Relaxed surfaces of BeNb2O4 (P63/mmc)

Miller indices refer to the conventional cell with roughly a = 5.8 Å, c = 9.6 Å. A slab's termination, or an adsorbate's site, needn't be the most stable one. Unless it was free, the lattice is the bulk crystal's, which may come from another functional.

A (0001) slab (8 Be, 16 Nb and 32 O atoms), relaxed in r2SCAN:
56
Lattice="5.814 0 0 -2.907 5.0351 0 0 0 34.0119" pbc="T T F"
Be 2.907 1.678 7.654
O 1.579 0.912 8.123
O 4.235 0.912 8.123
O 2.907 3.212 8.123
O 0 3.357 8.311
Nb 0 0 9.489
Nb -1.438 2.527 9.506
Nb 1.438 2.527 9.506
Nb 0 5.017 9.506
O 1.575 0.909 10.819
O 4.239 0.909 10.819
O 2.907 3.217 10.819
O 0 3.357 10.842
Be 2.907 1.678 11.621
Be 0 3.357 12.399
O 2.907 1.678 13.196
O 0 1.819 13.185
O -1.332 4.126 13.185
O 1.332 4.126 13.185
Nb 0 0 14.511
Nb -1.447 2.521 14.508
Nb 1.447 2.521 14.508
Nb 0 5.028 14.508
O 2.907 1.678 15.812
O 0 1.822 15.836
O -1.329 4.124 15.836
O 1.329 4.124 15.836
Be 0 3.357 16.632
Be 2.907 1.678 17.38
O 1.578 0.911 18.176
O 4.236 0.911 18.176
O 2.907 3.213 18.176
O 0 3.357 18.2
Nb 0 0 19.501
Nb 2.907 0.007 19.504
Nb 1.46 2.514 19.504
Nb 4.354 2.514 19.504
O 1.575 0.909 20.827
O 4.239 0.909 20.827
O 2.907 3.216 20.827
O 0 3.357 20.816
Be 2.907 1.678 21.613
Be 0 3.357 22.391
O 2.907 1.678 23.17
O 0 1.818 23.193
O -1.332 4.126 23.193
O 1.332 4.126 23.193
Nb 0 0 24.523
Nb 2.907 0.018 24.506
Nb 1.469 2.508 24.506
Nb 4.345 2.508 24.506
O 2.907 1.678 25.701
O 0 1.823 25.889
O -1.328 4.123 25.889
O 1.328 4.123 25.889
Be 0 3.357 26.358
